Relaxed structures: amorphous Zr75Ni25

A learned potential made each cell by melting and quenching, and DFT then relaxed it at 0 K.

A cell of the glass, with its volume free (25 Ni and 75 Zr atoms), relaxed in r2SCAN:
100
Lattice="12.5661 0 0 0 12.5661 0 0 0 12.5661" pbc="T T T"
Zr 6.773 9.476 0.017
Ni 2.99 3.418 0.324
Zr 12.038 0.663 0.404
Zr 4.483 11.328 0.384
Ni 12.213 10.56 0.456
Zr 4.992 1.766 0.559
Ni 7.564 1.936 0.639
Zr 9.648 10.623 0.614
Zr 0.523 3.942 1.11
Zr 2.99 5.968 1.094
Ni 3.755 8.888 1.066
Zr 10.426 5.655 1.237
Zr 7.267 4.462 1.472
Ni 0.4 6.556 1.525
Zr 5.681 7.153 1.463
Zr 9.968 2.706 1.687
Zr 1.773 11.066 1.734
Zr 7.053 12.129 1.862
Ni 9.475 0.297 1.951
Zr 8.554 7.846 2.182
Zr 1.944 1.614 2.316
Zr 11.666 8.884 2.326
Zr 4.437 3.801 2.806
Zr 5.167 9.931 3.083
Zr 11.644 12.045 3.115
Zr 2.004 8.412 3.245
Zr 4.281 0.27 3.353
Ni 9.494 4.481 3.374
Zr 6.874 2.287 3.464
Zr 9.156 10.444 3.713
Zr 12.178 2.773 3.93
Zr 11.936 6.244 3.917
Zr 2.016 4.995 3.959
Zr 4.375 7.044 4.162
Zr 7.365 5.472 4.308
Zr 9.45 1.092 4.516
Zr 1.541 12.23 4.717
Zr 7.016 8.532 5.053
Zr 6.67 12.088 5.114
Zr 9.619 7.657 5.216
Zr 12.135 9.47 5.333
Zr 2.715 2.376 5.402
Ni 5.323 1.872 5.527
Zr 3.413 9.786 5.689
Ni 11.323 12.149 5.695
Zr 4.935 4.597 5.787
Zr 10.087 4.111 5.861
Ni 0.381 4.359 5.932
Zr 1.917 7.28 6.155
Zr 9.189 10.833 6.55
Zr 7.349 2.96 6.652
Zr 12.101 1.883 6.812
Ni 9.346 1.24 6.892
Zr 3.9 12.399 6.909
Zr 11.664 6.497 6.978
Zr 4.985 7.429 7.23
Zr 7.984 5.907 7.324
Zr 2.452 4.706 7.464
Ni 8.198 8.537 7.541
Zr 6.064 10.22 7.504
Zr 0.599 11.572 7.602
Ni 0.718 9.039 7.691
Zr 7.105 0.413 8.131
Zr 4.713 2.506 8.189
Zr 2.05 1.843 8.612
Zr 10.595 9.116 8.702
Zr 10.29 12.38 8.75
Zr 9.547 3.127 8.825
Ni 2.941 6.946 8.822
Zr 3.108 9.63 8.772
Zr 12.459 4.23 8.935
Zr 5.364 5.248 9.039
Zr 0.532 7.357 9.545
Ni 2.33 12.043 9.517
Zr 7.036 7.874 9.588
Ni 7.759 4.934 9.831
Zr 10.132 6.177 9.78
Zr 12.28 1.139 9.992
Zr 8.056 10.792 9.979
Zr 4.759 12.52 10.07
Ni 5.441 9.991 10.246
Zr 6.815 2.457 10.48
Zr 0.515 10.545 10.602
Ni 3.947 2.732 10.696
Zr 2.431 5.057 10.723
Ni 10.633 11.019 10.936
Zr 4.302 7.687 11.125
Ni 8.993 8.783 11.205
Ni 1.003 2.969 11.259
Ni 3.009 10.225 11.312
Zr 10.948 3.594 11.505
Zr 9.223 0.831 11.626
Ni 0.068 5.703 11.642
Ni 6.784 12.367 11.742
Zr 2.251 0.727 11.886
Ni 8.559 3.789 11.864
Zr 5.29 4.809 11.941
Zr 11.237 8.069 11.934
Zr 8.023 6.505 12.027
Zr 1.532 8.295 12.511

A cell of the glass, with its volume free (25 Ni and 75 Zr atoms), relaxed in r2SCAN:
100
Lattice="12.5672 0 0 0 12.5672 0 0 0 12.5672" pbc="T T T"
Ni 5.735 9.163 0.105
Zr 2.795 10.476 0.119
Zr 1.489 3.25 0.281
Zr 5.434 4.424 0.443
Zr 3.78 7.409 0.5
Ni 0.066 10.512 0.67
Zr 8.296 0.506 0.846
Zr 7.464 6.871 0.799
Zr 8.319 10.019 1.135
Ni 11.492 4.016 1.312
Zr 2.925 0.71 1.423
Ni 3.011 5.191 1.362
Zr 10.474 6.336 1.794
Zr 5.838 1.703 2.005
Zr 8.396 3.688 1.975
Zr 10.886 11.907 2.071
Zr 0.582 8.168 2.266
Ni 10.438 1.925 2.433
Ni 10.839 9.253 2.438
Ni 3.049 9.119 2.549
Ni 7.107 11.851 2.612
Zr 0.466 1.943 2.682
Zr 5.767 8.856 2.672
Zr 4.529 11.528 2.724
Zr 0.68 5.038 2.888
Zr 5.834 5.673 3.041
Zr 1.273 11.089 2.973
Zr 3.442 3.42 3.263
Zr 3.169 6.813 3.583
Zr 8.741 8.438 3.614
Ni 9.321 10.978 3.776
Zr 8.619 1.085 4.055
Zr 10.869 3.692 4.387
Zr 8.523 5.742 4.427
Ni 5.566 0.676 4.628
Zr 6.469 3.221 4.575
Zr 2.644 0.53 4.705
Ni 1.358 8.536 4.764
Zr 11.901 0.374 4.866
Zr 11.575 6.871 4.863
Zr 11.584 9.886 4.881
Zr 3.688 9.832 5.009
Zr 6.812 10.851 4.964
Ni 1.32 5.694 5.417
Zr 1.24 3.135 5.51
Zr 6.149 7.793 5.682
Ni 8.741 3.359 5.838
Zr 4.378 5.216 5.755
Ni 1.328 10.954 5.829
Zr 9.397 11.683 6.332
Zr 4.236 2.387 6.553
Ni 9.997 5.367 6.587
Zr 9.269 8.431 6.57
Zr 2.688 7.454 6.76
Zr 7.261 1.274 6.953
Zr 10.775 1.844 6.971
Zr 4.531 12.053 6.996
Zr 7.383 5.337 7.203
Ni 4.965 9.402 7.356
Zr 12.128 4.691 7.55
Zr 1.528 0.838 7.555
Zr 12.397 8.16 7.74
Zr 11.881 11.41 7.713
Zr 2.667 4.744 8.023
Zr 2.375 10.157 8.011
Zr 7.137 10.59 8.17
Ni 7.407 7.958 8.319
Zr 5.062 6.932 8.675
Zr 9.892 6.641 8.944
Ni 3.48 2.186 9.013
Zr 5.824 3.456 9.03
Zr 9.237 3.571 8.964
Zr 8.939 0.435 9.188
Zr 10.061 9.636 9.385
Zr 5.683 0.429 9.563
Ni 0.632 5.691 9.636
Zr 11.6 1.179 9.775
Zr 1.203 3.066 9.91
Zr 2.19 7.675 9.971
Zr 4.64 9.745 10.144
Zr 2.667 12.477 10.21
Zr 7.373 5.551 10.439
Ni 11.995 7.63 10.417
Zr 0.38 10.309 10.393
Zr 7.57 8.742 10.831
Ni 7.638 11.348 10.808
Zr 3.501 5.017 10.858
Zr 11.073 4.919 11.133
Ni 5.391 7.104 11.209
Zr 7.517 2.488 11.45
Zr 4.272 2.103 11.597
Ni 9.44 7.024 11.556
Zr 10.174 11.664 11.586
Zr 0.535 0.337 12.336
Ni 8.867 4.685 12.343
Ni 1.219 8.556 12.254
Zr 10.571 2.199 12.443
Zr 0.834 6.12 12.414
Zr 10.993 8.79 12.416
Zr 5.67 11.725 12.375

A cell of the glass, with its volume free (25 Ni and 75 Zr atoms), relaxed in r2SCAN:
100
Lattice="12.5834 0 0 0 12.5834 0 0 0 12.5834" pbc="T T T"
Zr 11.512 1.122 0.431
Zr 8.909 9.791 0.46
Ni 6.835 2.61 0.628
Ni 10.919 7.89 0.836
Zr 1.181 8.352 0.884
Zr 2.096 2.15 1.027
Zr 3.871 7.236 0.985
Zr 6.461 8.494 1.395
Ni 10.12 5.522 1.527
Ni 9.77 11.962 1.459
Ni 1.395 5.24 1.684
Zr 1.563 11.482 1.657
Ni 3.741 12.578 1.729
Zr 6.529 11.686 1.856
Zr 11.84 3.562 2.009
Zr 4.177 4.308 2.051
Zr 7.768 4.477 2.088
Zr 5.425 1.748 2.75
Zr 11.393 9.489 2.709
Zr 8.96 1.608 2.821
Zr 12.112 6.616 2.881
Zr 8.896 7.515 2.889
Zr 4.04 9.747 2.973
Zr 11.881 12.351 3.255
Ni 1.811 3.583 3.44
Zr 5.743 6.461 3.638
Zr 2.545 6.502 3.726
Zr 9.058 10.869 3.657
Zr 2.238 1.086 4.031
Ni 4.796 11.975 3.96
Zr 9.956 4.572 4.206
Zr 1.287 9.525 4.189
Zr 6.597 9.546 4.395
Zr 11.623 2.182 4.736
Zr 7.015 3.501 4.871
Ni 7.988 6.096 4.874
Zr 6.999 0.223 4.988
Zr 3.907 3.929 4.952
Zr 0.281 4.882 5.159
Ni 2.783 11.413 5.25
Ni 10.071 0.02 5.353
Ni 4.314 1.216 5.387
Zr 10.712 7.482 5.533
Zr 4.012 8.322 5.604
Ni 0.713 7.607 5.72
Zr 11.461 10.375 6.055
Zr 0.185 0.26 6.493
Zr 7.764 7.898 6.688
Zr 5.082 11.161 6.742
Zr 8.926 1.787 6.821
Zr 1.858 2.947 6.784
Zr 5.724 5.598 6.793
Zr 8.433 10.895 6.995
Zr 9.097 5.025 7.053
Zr 2.449 6.269 7.077
Zr 2.045 10.025 7.248
Ni 11.874 5.727 7.342
Zr 5.32 2.169 7.362
Zr 2.726 0.345 7.774
Zr 11.592 3.155 7.788
Ni 3.722 4.132 7.932
Ni 10.37 12.271 7.89
Ni 7.183 3.606 7.966
Ni 9.954 7.308 8.127
Zr 12.504 8.013 8.241
Zr 5.148 8.291 8.31
Ni 10.428 9.676 8.28
Ni 6.682 10.348 8.824
Ni 0.765 1.693 9.043
Zr 7.235 0.349 9.086
Zr 0.003 11.244 9.21
Ni 9.112 3.277 9.403
Zr 7.365 5.987 9.433
Ni 4.745 0.699 9.512
Zr 1.158 5.2 9.456
Zr 8.378 8.683 9.733
Zr 3.849 10.881 9.694
Zr 10.511 5.476 9.774
Zr 10.611 1.259 9.93
Zr 4.512 5.531 9.871
Zr 3.159 2.661 10.044
Zr 9.605 11.227 10.395
Zr 6.641 3.024 10.479
Zr 2.316 7.949 10.456
Zr 11.383 8.514 10.958
Zr 5.505 8.096 11.143
Zr 0.067 3.136 11.177
Ni 1.348 10.15 11.249
Zr 1.766 0.233 11.252
Zr 6.554 10.96 11.313
Zr 4.88 0.852 12.145
Zr 9.524 3.582 12.133
Zr 2.573 5.108 12.064
Zr 8.883 6.772 12.227
Zr 8.319 0.701 12.297
Ni 4.582 3.416 12.252
Zr 12.177 5.863 12.256
Zr 6.165 5.453 12.536
Zr 3.708 10.34 12.546
Zr 11.84 10.875 12.531

A cell of the glass, with its volume free (25 Ni and 75 Zr atoms), relaxed in r2SCAN:
100
Lattice="12.5617 0 0 0 12.5617 0 0 0 12.5617" pbc="T T T"
Zr 3.562 6.625 0.247
Zr 11.35 9.296 0.28
Zr 2.849 0.392 0.403
Zr 9.21 0.902 0.463
Ni 7.027 6.363 0.598
Zr 5.756 1.773 0.83
Zr 10.197 6.237 0.795
Zr 8.263 8.673 0.921
Zr 0.438 5.111 1.042
Zr 8.067 3.861 1.194
Zr 12.243 12.213 1.164
Zr 3.123 3.553 1.295
Zr 1.959 9.478 1.431
Zr 6.88 11.5 1.392
Ni 0.17 7.531 1.947
Zr 5.341 8.299 1.966
Zr 11.043 2.828 2.277
Zr 9.561 11.131 2.597
Zr 5.303 4.733 2.74
Zr 4.275 11.451 2.707
Ni 11.91 10.149 2.756
Zr 1.464 1.674 2.87
Zr 2.613 6.659 2.967
Ni 1.439 11.434 3.007
Zr 7.767 6.466 3.08
Zr 8.353 1.395 3.261
Ni 9.712 4.797 3.256
Zr 10.391 7.897 3.351
Zr 4.791 1.638 3.798
Ni 7.475 3.641 3.851
Ni 6.724 12.22 3.919
Zr 12.325 5.481 3.975
Zr 11.58 0.251 4.13
Zr 7.295 9.569 4.074
Zr 0.752 8.903 4.331
Zr 3.669 9.352 4.404
Ni 12.496 2.881 4.733
Zr 2.549 3.876 4.712
Zr 5.42 7.083 4.893
Ni 10.238 9.92 4.857
Zr 2.52 12.063 5.1
Ni 5.401 3.614 5.227
Zr 9.922 2.911 5.3
Ni 10.037 5.622 5.609
Ni 8.387 7.538 5.617
Zr 8.94 12.152 5.722
Zr 1.867 6.596 5.945
Zr 7.536 5.082 5.957
Zr 5.48 11.581 6.061
Zr 7.095 1.918 6.327
Zr 11.485 7.63 6.251
Zr 12.059 10.916 6.393
Zr 1.092 1.423 6.5
Ni 6.34 9.118 6.537
Zr 4.355 5.198 6.808
Zr 12.097 4.449 6.886
Zr 4.032 1.847 6.987
Ni 1.263 9.144 7.146
Zr 8.991 9.41 7.203
Zr 3.86 8.518 7.273
Zr 11.097 1.151 7.663
Ni 7.543 11.469 7.816
Zr 2.754 11.444 8.052
Zr 6.785 7.082 8.231
Ni 8.603 1.172 8.35
Zr 9.238 3.685 8.261
Zr 2.223 3.76 8.282
Zr 9.817 6.662 8.294
Ni 10.082 11.371 8.439
Zr 6.122 3.952 8.722
Zr 0.958 6.631 8.74
Ni 0.153 11.751 8.66
Zr 5.717 0.496 8.883
Ni 12.415 3.049 9.141
Zr 11.881 9.193 9.173
Zr 5.804 10.044 9.187
Zr 3.927 6.164 9.614
Zr 1.416 1.101 9.767
Zr 2.825 8.986 9.918
Zr 8.841 8.831 10.312
Zr 8.19 12.023 10.346
Ni 3.647 12.055 10.385
Zr 11.506 5.013 10.533
Zr 10.401 2.04 10.583
Zr 4.152 2.295 10.726
Zr 8.346 5.506 10.805
Zr 11.191 11.794 10.785
Zr 7.441 2.486 10.869
Ni 10.857 7.391 10.971
Zr 1.956 4.491 11.111
Zr 5.955 7.765 11.264
Zr 1.245 10.868 11.318
Ni 5.852 0.001 11.474
Zr 0.852 7.462 11.647
Ni 6.972 10.133 11.718
Zr 5.543 4.605 11.955
Zr 4.432 10.376 12.195
Zr 0.347 2.216 12.403
Ni 10.283 3.737 12.442
Ni 9.315 10.88 12.495

A cell of the glass, with its volume free (25 Ni and 75 Zr atoms), relaxed in r2SCAN:
100
Lattice="12.5667 0 0 0 12.5667 0 0 0 12.5667" pbc="T T T"
Zr 4.862 5.238 0.126
Zr 7.492 3.74 0.354
Zr 0.214 11.683 0.533
Ni 0.425 4.571 0.724
Zr 6.542 7.681 0.909
Zr 11.328 6.64 1.064
Zr 0.909 8.834 1.106
Ni 9.247 8.112 1.218
Ni 4.846 0.258 1.42
Ni 10.978 10.031 1.426
Zr 2.577 1.356 1.546
Zr 10.316 3.692 1.73
Zr 5.548 10.44 1.654
Zr 8.581 10.506 1.684
Zr 7.595 0.804 1.774
Zr 10.706 0.502 2.284
Zr 2.988 4.746 2.288
Zr 5.377 2.715 2.401
Zr 8.547 5.869 2.375
Zr 2.508 10.788 2.634
Zr 3.757 7.857 2.709
Zr 0.373 3.198 2.804
Ni 12.521 10.756 3.034
Zr 5.761 5.652 3.236
Zr 0.669 6.356 3.335
Zr 10.89 8.517 3.591
Zr 8.276 3.05 3.75
Zr 7.533 8.349 3.805
Ni 10.09 10.978 3.864
Zr 0.82 0.496 4.032
Ni 1.29 8.724 3.978
Zr 4.481 12.426 4.036
Ni 5.304 9.695 4.206
Ni 11.146 2.497 4.427
Zr 3.044 2.629 4.392
Zr 7.475 11.399 4.353
Zr 10.649 5.099 4.598
Ni 7.599 5.557 5.035
Zr 3.082 6.229 5.296
Ni 5.462 7.15 5.29
Zr 9.974 0.598 5.417
Zr 3.293 9.377 5.635
Zr 0.007 10.572 5.582
Zr 6.676 1.31 5.656
Zr 5.437 3.976 5.713
Ni 2.495 12.135 5.683
Zr 0.742 4.175 5.852
Zr 12.456 7.296 6.112
Zr 9.209 7.065 6.187
Zr 9.5 10.121 6.532
Zr 8.571 3.408 6.609
Zr 6.648 8.699 6.829
Ni 11.028 2.957 6.897
Zr 5.134 11.476 6.879
Ni 7.685 11.894 6.947
Zr 0.205 1.05 7.035
Ni 3.269 4.321 7.007
Zr 3.373 1.636 7.218
Ni 1.78 8.756 7.533
Ni 11.24 11.703 7.635
Zr 6.692 5.682 7.738
Ni 4.376 6.762 7.66
Zr 11.338 5.245 8.083
Zr 2.017 11.345 8.069
Ni 1.356 3.285 8.183
Zr 1.846 6.298 8.298
Zr 11.925 9.187 8.423
Zr 6.3 2.335 8.472
Zr 9.145 0.677 8.563
Zr 4.276 9.136 8.88
Zr 9.153 7.674 9.004
Zr 7.295 10.566 9.07
Ni 9.825 10.47 9.383
Zr 11.557 2.347 9.475
Zr 8.749 4.048 9.503
Zr 4.115 4.348 9.502
Zr 4.66 12.396 9.57
Zr 12.095 11.974 10.066
Zr 2.068 1.239 10.173
Ni 3.404 6.841 10.232
Zr 6.073 6.98 10.284
Zr 12.272 6.961 10.409
Zr 1.288 4.17 10.473
Ni 6.399 4.278 10.527
Zr 1.589 9.465 10.506
Ni 7.353 1.778 10.695
Ni 5.493 9.961 11.239
Zr 10.977 4.493 11.461
Zr 7.96 9.211 11.464
Zr 11.005 9.113 11.573
Zr 8.721 6.309 11.692
Zr 9.683 11.719 11.742
Zr 9.601 1.883 11.8
Zr 4.89 2.127 11.798
Zr 6.663 12.129 11.766
Zr 3.208 11.574 12.112
Zr 3.836 8.511 12.292
Zr 0.032 2.018 12.399
Zr 1.911 6.381 12.391
Ni 2.75 3.449 12.464

A cell of the glass, with its volume free (25 Ni and 75 Zr atoms), relaxed in r2SCAN:
100
Lattice="12.5822 0 0 0 12.5822 0 0 0 12.5822" pbc="T T T"
Ni 10.346 2.414 0.137
Ni 0.559 10.213 0.144
Zr 7.808 3.221 0.182
Zr 4.943 2.044 0.373
Zr 2.289 8.042 0.597
Zr 3.049 11.194 0.621
Zr 10.543 10.201 0.658
Zr 8.908 0.268 0.832
Zr 12.128 0.275 0.792
Zr 2.126 1.609 0.9
Zr 12.422 3.778 0.997
Zr 7.566 9.992 1.026
Ni 4.424 6.696 1.081
Zr 2.782 4.699 1.162
Zr 7.149 6.821 1.328
Ni 9.467 7.863 1.464
Zr 9.7 5.081 1.714
Zr 12.077 7.247 1.698
Ni 6.049 4.262 1.831
Zr 5.914 12.353 1.936
Zr 4.753 9.037 2.493
Zr 10.398 2.105 2.719
Zr 0.329 10.401 2.699
Ni 10.207 9.532 3.098
Zr 4.256 2.371 3.242
Zr 7.366 2.377 3.217
Ni 11.043 12.105 3.185
Zr 3.06 12.212 3.426
Zr 4.723 5.705 3.456
Zr 1.965 6.971 3.491
Zr 0.618 1.425 3.612
Ni 2.487 9.614 3.557
Zr 8.556 11.76 3.603
Zr 11.875 4.654 3.758
Ni 6.195 10.764 3.858
Zr 7.606 8.667 3.965
Zr 10.205 7.095 4.198
Zr 2.154 3.987 4.285
Zr 7.665 5.372 4.348
Ni 12.367 8.406 4.295
Ni 9.522 3.716 4.442
Ni 3.915 8.032 4.888
Zr 5.892 0.532 5.311
Zr 4.276 10.489 5.517
Zr 0.678 11.664 5.528
Zr 10.242 0.807 5.645
Zr 10.425 10.127 5.63
Zr 5.202 3.647 5.734
Zr 12.417 2.924 6.139
Zr 0.145 6.088 6.111
Zr 5.879 7.034 6.104
Zr 1.63 8.869 6.068
Zr 2.826 1.422 6.166
Zr 7.83 2.656 6.407
Zr 3.098 6.014 6.465
Zr 7.261 10.299 6.574
Zr 9.898 4.918 6.71
Ni 11.402 8.128 6.794
Zr 8.739 7.605 6.882
Ni 7.191 5.203 7.295
Ni 5.256 11.65 7.655
Ni 10.5 11.828 7.69
Zr 4.17 8.676 8.014
Zr 2.604 11.335 7.953
Zr 0.064 0.587 8.084
Zr 5.14 1.55 8.222
Zr 8.123 0.163 8.278
Zr 1.705 3.954 8.341
Zr 10.229 2.384 8.419
Zr 12.385 9.99 8.437
Zr 4.757 4.622 8.595
Ni 11.843 4.478 8.71
Zr 1.365 7.244 8.72
Zr 9.364 9.803 8.858
Ni 2.367 1.42 8.991
Ni 8.762 5.973 9.125
Zr 11.039 6.933 9.064
Zr 6.472 7.065 9.384
Zr 7.513 3.624 9.488
Zr 6.354 10.344 9.597
Zr 3.408 6.561 10.545
Zr 3.979 12.532 10.519
Ni 5.498 2.545 10.574
Zr 2.777 9.603 10.56
Zr 10.499 12.31 10.62
Ni 9.164 1.896 10.696
Zr 12.482 2.342 10.74
Zr 0.99 11.928 10.837
Zr 2.93 3.09 10.915
Zr 10.149 4.46 10.999
Zr 7.049 0.478 11.155
Zr 0.552 5.418 11.171
Zr 12.396 8.446 11.184
Ni 8.448 10.76 11.193
Zr 8.801 7.999 11.37
Ni 7.845 5.661 11.48
Zr 5.435 5.029 11.817
Zr 5.365 8.494 11.946
Ni 5.47 11.097 12.132
Ni 10.843 6.613 12.197
